Relaxed structures from a DFT study of the surface groups on GaN(10-10), with one NH2 on each top Ga and one H on each top N

They can include metastable forms, forms that only their symmetry keeps from distorting, and reference structures, such as a clean host or a free molecule. Many lattices were held, and may come from another functional. Learned potentials proposed many of the starting structures, and made any amorphous part.

A slab (48 Ga, 36 H and 60 N atoms), relaxed in r2SCAN+rVV10 with the first 72 atoms held:
144
Lattice="10.8451 0 0 -4.9375 9.0948 0 0 0 24" pbc="T T F"
H 2.153 0.94 4.75
H 4.947 2.454 4.751
H 7.739 3.969 4.75
H -0.313 5.485 4.751
H 2.476 7.002 4.75
H 5.27 8.517 4.751
H 4.32 0.944 4.898
H 7.113 2.458 4.898
H -0.939 3.975 4.899
H 1.854 5.49 4.899
H 4.644 7.007 4.898
H -3.407 8.523 4.898
N 1.445 0.383 5.221
N 4.237 1.899 5.221
N 7.03 3.414 5.221
N -1.023 4.93 5.222
N 1.769 6.446 5.222
N 4.561 7.962 5.221
H 8.385 1.216 6.229
H 0.332 2.733 6.229
H 3.125 4.248 6.229
H 5.918 5.764 6.229
H -2.135 7.279 6.229
H 0.656 8.796 6.229
Ga 1.394 0.711 7.059
Ga 4.186 2.227 7.059
Ga 6.978 3.743 7.059
Ga -1.074 5.258 7.059
Ga 1.718 6.775 7.06
Ga 4.51 8.29 7.059
N 8.537 0.934 7.198
N 0.484 2.45 7.198
N 3.276 3.966 7.198
N 6.068 5.481 7.198
N -1.985 6.997 7.198
N 0.807 8.513 7.198
N 3.084 0.95 8.024
N 5.876 2.466 8.024
N 8.668 3.982 8.024
N 0.615 5.498 8.025
N 3.407 7.013 8.024
N 6.199 8.529 8.024
Ga 6.809 0.778 8.062
Ga -1.244 2.294 8.062
Ga 1.548 3.81 8.062
Ga 4.341 5.326 8.062
Ga -3.712 6.841 8.062
Ga -0.92 8.357 8.062
N 7.122 0.198 9.877
Ga 2.789 1.514 9.855
N -0.93 1.714 9.877
Ga 5.582 3.03 9.856
N 1.862 3.23 9.877
Ga 8.374 4.546 9.856
N 4.654 4.745 9.877
Ga 0.321 6.062 9.856
N -3.399 6.261 9.877
Ga 3.113 7.577 9.856
N -0.607 7.777 9.878
Ga 5.905 9.093 9.855
Ga 5.421 0.001 10.798
N 1.697 0.198 10.781
Ga 8.213 1.517 10.797
N 4.489 1.714 10.781
Ga 0.16 3.033 10.798
N 7.282 3.229 10.782
Ga 2.952 4.549 10.798
N -0.771 4.745 10.781
Ga 5.745 6.064 10.798
N 2.021 6.261 10.781
Ga -2.309 7.58 10.798
N 4.813 7.777 10.781
Ga 1.395 0.759 12.616
N 8.516 0.955 12.63
Ga 4.188 2.274 12.618
N 0.463 2.471 12.629
Ga 6.978 3.789 12.618
N 3.256 3.986 12.63
Ga -1.074 5.306 12.617
N 6.047 5.502 12.63
Ga 1.72 6.822 12.618
N -2.006 7.018 12.629
Ga 4.51 8.337 12.617
N 0.787 8.534 12.63
N 3.096 0.955 13.542
N 5.889 2.471 13.543
N -2.164 3.987 13.541
N 0.628 5.503 13.542
N 3.42 7.018 13.543
N -4.633 8.535 13.541
Ga 6.817 0.755 13.557
Ga 9.609 2.272 13.555
Ga 1.555 3.787 13.555
Ga 4.348 5.302 13.557
Ga 7.14 6.819 13.555
Ga -0.914 8.334 13.555
Ga -0.009 0.017 15.362
N 7.112 0.194 15.389
Ga 2.783 1.533 15.363
N 9.904 1.712 15.387
Ga 5.577 3.048 15.365
N 1.85 3.227 15.387
Ga -2.478 4.565 15.362
N 4.644 4.742 15.389
Ga 0.314 6.08 15.363
N 7.436 6.259 15.387
Ga 3.109 7.596 15.365
N -0.619 7.774 15.387
N 1.715 0.176 16.248
N 4.509 1.689 16.248
N 7.303 3.206 16.249
N -0.753 4.723 16.248
N 2.04 6.237 16.248
N 4.834 7.753 16.249
Ga 8.221 1.476 16.356
Ga 0.164 2.996 16.356
Ga 2.957 4.507 16.356
Ga 5.752 6.024 16.356
Ga -2.305 7.543 16.356
Ga 0.489 9.054 16.356
H 1.534 0.551 17.187
H 4.328 2.064 17.187
H 7.122 3.58 17.188
H -0.935 5.098 17.187
H 1.859 6.612 17.187
H 4.654 8.128 17.188
N 8.53 0.816 18.101
N 0.475 2.334 18.1
N 3.269 3.845 18.1
N 6.062 5.363 18.101
N -1.994 6.881 18.1
N 0.8 8.392 18.1
H 7.814 0.132 18.347
H -0.242 1.651 18.347
H 2.551 3.163 18.348
H 5.345 4.679 18.347
H -2.711 6.198 18.347
H 0.082 7.711 18.347
H 5.716 0.009 18.825
H 8.505 1.527 18.826
H 0.452 3.045 18.825
H 3.246 4.557 18.825
H 6.036 6.074 18.826
H -2.018 7.593 18.825

A slab (48 Ga, 36 H and 60 N atoms), relaxed in rev-vdW-DF2 with the first 72 atoms held:
144
Lattice="10.8451 0 0 -4.9375 9.0948 0 0 0 24" pbc="T T F"
H 2.153 0.94 4.75
H 4.947 2.454 4.751
H 7.739 3.969 4.75
H -0.313 5.485 4.751
H 2.476 7.002 4.75
H 5.27 8.517 4.751
H 4.32 0.944 4.898
H 7.113 2.458 4.898
H -0.939 3.975 4.899
H 1.854 5.49 4.899
H 4.644 7.007 4.898
H -3.407 8.523 4.898
N 1.445 0.383 5.221
N 4.237 1.899 5.221
N 7.03 3.414 5.221
N -1.023 4.93 5.222
N 1.769 6.446 5.222
N 4.561 7.962 5.221
H 8.385 1.216 6.229
H 0.332 2.733 6.229
H 3.125 4.248 6.229
H 5.918 5.764 6.229
H -2.135 7.279 6.229
H 0.656 8.796 6.229
Ga 1.394 0.711 7.059
Ga 4.186 2.227 7.059
Ga 6.978 3.743 7.059
Ga -1.074 5.258 7.059
Ga 1.718 6.775 7.06
Ga 4.51 8.29 7.059
N 8.537 0.934 7.198
N 0.484 2.45 7.198
N 3.276 3.966 7.198
N 6.068 5.481 7.198
N -1.985 6.997 7.198
N 0.807 8.513 7.198
N 3.084 0.95 8.024
N 5.876 2.466 8.024
N 8.668 3.982 8.024
N 0.615 5.498 8.025
N 3.407 7.013 8.024
N 6.199 8.529 8.024
Ga 6.809 0.778 8.062
Ga -1.244 2.294 8.062
Ga 1.548 3.81 8.062
Ga 4.341 5.326 8.062
Ga -3.712 6.841 8.062
Ga -0.92 8.357 8.062
N 7.122 0.198 9.877
Ga 2.789 1.514 9.855
N -0.93 1.714 9.877
Ga 5.582 3.03 9.856
N 1.862 3.23 9.877
Ga 8.374 4.546 9.856
N 4.654 4.745 9.877
Ga 0.321 6.062 9.856
N -3.399 6.261 9.877
Ga 3.113 7.577 9.856
N -0.607 7.777 9.878
Ga 5.905 9.093 9.855
Ga 5.421 0.001 10.798
N 1.697 0.198 10.781
Ga 8.213 1.517 10.797
N 4.489 1.714 10.781
Ga 0.16 3.033 10.798
N 7.282 3.229 10.782
Ga 2.952 4.549 10.798
N -0.771 4.745 10.781
Ga 5.745 6.064 10.798
N 2.021 6.261 10.781
Ga -2.309 7.58 10.798
N 4.813 7.777 10.781
Ga 1.396 0.757 12.631
N 8.515 0.956 12.643
Ga 4.188 2.273 12.632
N 0.462 2.472 12.643
Ga 6.981 3.788 12.632
N 3.255 3.988 12.643
Ga -1.072 5.305 12.631
N 6.047 5.503 12.643
Ga 1.72 6.82 12.632
N -2.006 7.02 12.643
Ga 4.512 8.336 12.632
N 0.786 8.535 12.643
Ga 6.818 0.752 13.586
N 3.096 0.957 13.571
Ga 9.61 2.269 13.586
N 5.889 2.472 13.571
Ga 1.557 3.785 13.586
N -2.164 3.988 13.572
Ga 4.349 5.3 13.586
N 0.628 5.504 13.571
Ga 7.141 6.816 13.586
N 3.42 7.019 13.571
Ga -0.912 8.332 13.586
N -4.633 8.536 13.572
Ga -0.006 0.015 15.403
N 7.11 0.196 15.429
Ga 2.786 1.531 15.403
N 9.902 1.712 15.429
Ga 5.579 3.046 15.403
N 1.849 3.228 15.429
Ga -2.474 4.563 15.403
N 4.641 4.743 15.429
Ga 0.318 6.078 15.403
N 7.433 6.26 15.429
Ga 3.11 7.594 15.403
N -0.62 7.775 15.429
N 1.718 0.177 16.305
N 4.51 1.693 16.305
N 7.302 3.209 16.305
N -0.751 4.725 16.305
N 2.041 6.24 16.305
N 4.833 7.756 16.305
Ga 8.218 1.475 16.413
Ga 0.165 2.991 16.414
Ga 2.957 4.507 16.414
Ga 5.749 6.022 16.413
Ga -2.304 7.538 16.414
Ga 0.488 9.054 16.414
H 1.533 0.566 17.249
H 4.324 2.082 17.249
H 7.117 3.597 17.249
H -0.936 5.113 17.249
H 1.856 6.629 17.249
H 4.648 8.144 17.249
N 8.539 0.804 18.166
N 0.486 2.319 18.167
N 3.278 3.835 18.166
N 6.07 5.351 18.166
N -1.983 6.867 18.167
N 0.81 8.382 18.166
H 7.814 0.115 18.413
H -0.239 1.631 18.414
H 2.553 3.146 18.413
H 5.345 4.662 18.413
H -2.708 6.178 18.413
H 0.084 7.693 18.413
H 5.714 0.009 18.893
H 8.505 1.527 18.893
H 0.453 3.042 18.893
H 3.245 4.557 18.893
H 6.036 6.074 18.893
H -2.016 7.589 18.894

A slab (48 Ga, 36 H and 60 N atoms), relaxed in PBEsol with the first 72 atoms held:
144
Lattice="10.8451 0 0 -4.9375 9.0948 0 0 0 24" pbc="T T F"
H 2.153 0.94 4.75
H 4.947 2.454 4.751
H 7.739 3.969 4.75
H -0.313 5.485 4.751
H 2.476 7.002 4.75
H 5.27 8.517 4.751
H 4.32 0.944 4.898
H 7.113 2.458 4.898
H -0.939 3.975 4.899
H 1.854 5.49 4.899
H 4.644 7.007 4.898
H -3.407 8.523 4.898
N 1.445 0.383 5.221
N 4.237 1.899 5.221
N 7.03 3.414 5.221
N -1.023 4.93 5.222
N 1.769 6.446 5.222
N 4.561 7.962 5.221
H 8.385 1.216 6.229
H 0.332 2.733 6.229
H 3.125 4.248 6.229
H 5.918 5.764 6.229
H -2.135 7.279 6.229
H 0.656 8.796 6.229
Ga 1.394 0.711 7.059
Ga 4.186 2.227 7.059
Ga 6.978 3.743 7.059
Ga -1.074 5.258 7.059
Ga 1.718 6.775 7.06
Ga 4.51 8.29 7.059
N 8.537 0.934 7.198
N 0.484 2.45 7.198
N 3.276 3.966 7.198
N 6.068 5.481 7.198
N -1.985 6.997 7.198
N 0.807 8.513 7.198
N 3.084 0.95 8.024
N 5.876 2.466 8.024
N 8.668 3.982 8.024
N 0.615 5.498 8.025
N 3.407 7.013 8.024
N 6.199 8.529 8.024
Ga 6.809 0.778 8.062
Ga -1.244 2.294 8.062
Ga 1.548 3.81 8.062
Ga 4.341 5.326 8.062
Ga -3.712 6.841 8.062
Ga -0.92 8.357 8.062
N 7.122 0.198 9.877
Ga 2.789 1.514 9.855
N -0.93 1.714 9.877
Ga 5.582 3.03 9.856
N 1.862 3.23 9.877
Ga 8.374 4.546 9.856
N 4.654 4.745 9.877
Ga 0.321 6.062 9.856
N -3.399 6.261 9.877
Ga 3.113 7.577 9.856
N -0.607 7.777 9.878
Ga 5.905 9.093 9.855
Ga 5.421 0.001 10.798
N 1.697 0.198 10.781
Ga 8.213 1.517 10.797
N 4.489 1.714 10.781
Ga 0.16 3.033 10.798
N 7.282 3.229 10.782
Ga 2.952 4.549 10.798
N -0.771 4.745 10.781
Ga 5.745 6.064 10.798
N 2.021 6.261 10.781
Ga -2.309 7.58 10.798
N 4.813 7.777 10.781
Ga 1.395 0.76 12.617
N 8.516 0.955 12.63
Ga 4.187 2.275 12.617
N 0.463 2.471 12.63
Ga 6.979 3.791 12.617
N 3.255 3.987 12.63
Ga -1.074 5.307 12.617
N 6.047 5.502 12.63
Ga 1.719 6.823 12.617
N -2.006 7.018 12.63
Ga 4.511 8.338 12.617
N 0.786 8.534 12.63
N 3.097 0.956 13.542
N 5.889 2.472 13.542
N -2.164 3.988 13.542
N 0.628 5.504 13.542
N 3.42 7.02 13.542
N -4.633 8.535 13.541
Ga 6.816 0.756 13.556
Ga 9.608 2.271 13.556
Ga 1.555 3.787 13.556
Ga 4.347 5.303 13.556
Ga 7.14 6.819 13.556
Ga -0.913 8.335 13.556
Ga -0.007 0.017 15.362
N 7.11 0.196 15.387
Ga 2.785 1.533 15.362
N 9.902 1.712 15.388
Ga 5.577 3.049 15.362
N 1.849 3.228 15.387
Ga -2.475 4.564 15.362
N 4.641 4.744 15.387
Ga 0.316 6.08 15.362
N 7.434 6.259 15.388
Ga 3.108 7.596 15.362
N -0.62 7.776 15.387
N 1.717 0.178 16.252
N 4.509 1.694 16.253
N 7.301 3.21 16.252
N -0.752 4.726 16.252
N 2.04 6.242 16.253
N 4.832 7.757 16.252
Ga 8.216 1.481 16.353
Ga 0.163 2.997 16.353
Ga 2.955 4.513 16.353
Ga 5.747 6.029 16.353
Ga -2.306 7.544 16.353
Ga 0.486 9.061 16.353
H 1.524 0.583 17.191
H 4.316 2.099 17.191
H 7.108 3.615 17.191
H -0.945 5.13 17.191
H 1.847 6.647 17.191
H 4.64 8.162 17.191
N 8.536 0.774 18.08
N 0.484 2.29 18.081
N 3.275 3.806 18.08
N 6.068 5.321 18.08
N -1.985 6.837 18.081
N 0.807 8.353 18.08
H 7.797 0.089 18.307
H -0.256 1.605 18.308
H 2.536 3.121 18.308
H 5.328 4.636 18.308
H -2.725 6.152 18.308
H 0.067 7.668 18.308
H 8.514 1.476 18.827
H 0.461 2.992 18.828
H 3.253 4.508 18.828
H 6.045 6.023 18.828
H -2.008 7.539 18.828
H 0.785 9.055 18.828
